Relaxed crystal structures

Ti3Sn5S12 (Pm), relaxed in r2SCAN+rVV10:
{"group": "Pm", "cell": {"a": 9.017, "b": 3.608, "c": 13.567, "beta": 90.47}, "sites": [["Ti", "1a", 0, 0, 0], ["Ti", "1a", 0.4836, 0, 0.6046], ["Ti", "1b", 0.1678, 0.5, 0.5123], ["Sn", "1a", 0.3626, 0, 0.2363], ["Sn", "1a", 0.8692, 0, 0.395], ["Sn", "1b", 0.2933, 0.5, 0.8833], ["Sn", "1b", 0.6754, 0.5, 0.1097], ["Sn", "1b", 0.7803, 0.5, 0.732], ["S", "1a", 0.0085, 0, 0.5702], ["S", "1a", 0.096, 0, 0.8392], ["S", "1a", 0.3367, 0, 0.4549], ["S", "1a", 0.4968, 0, 0.0524], ["S", "1a", 0.5858, 0, 0.7711], ["S", "1a", 0.8602, 0, 0.1613], ["S", "1b", 0.0624, 0.5, 0.3498], ["S", "1b", 0.1551, 0.5, 0.0605], ["S", "1b", 0.3165, 0.5, 0.6627], ["S", "1b", 0.5595, 0.5, 0.2803], ["S", "1b", 0.6454, 0.5, 0.551], ["S", "1b", 0.8229, 0.5, 0.948]]}
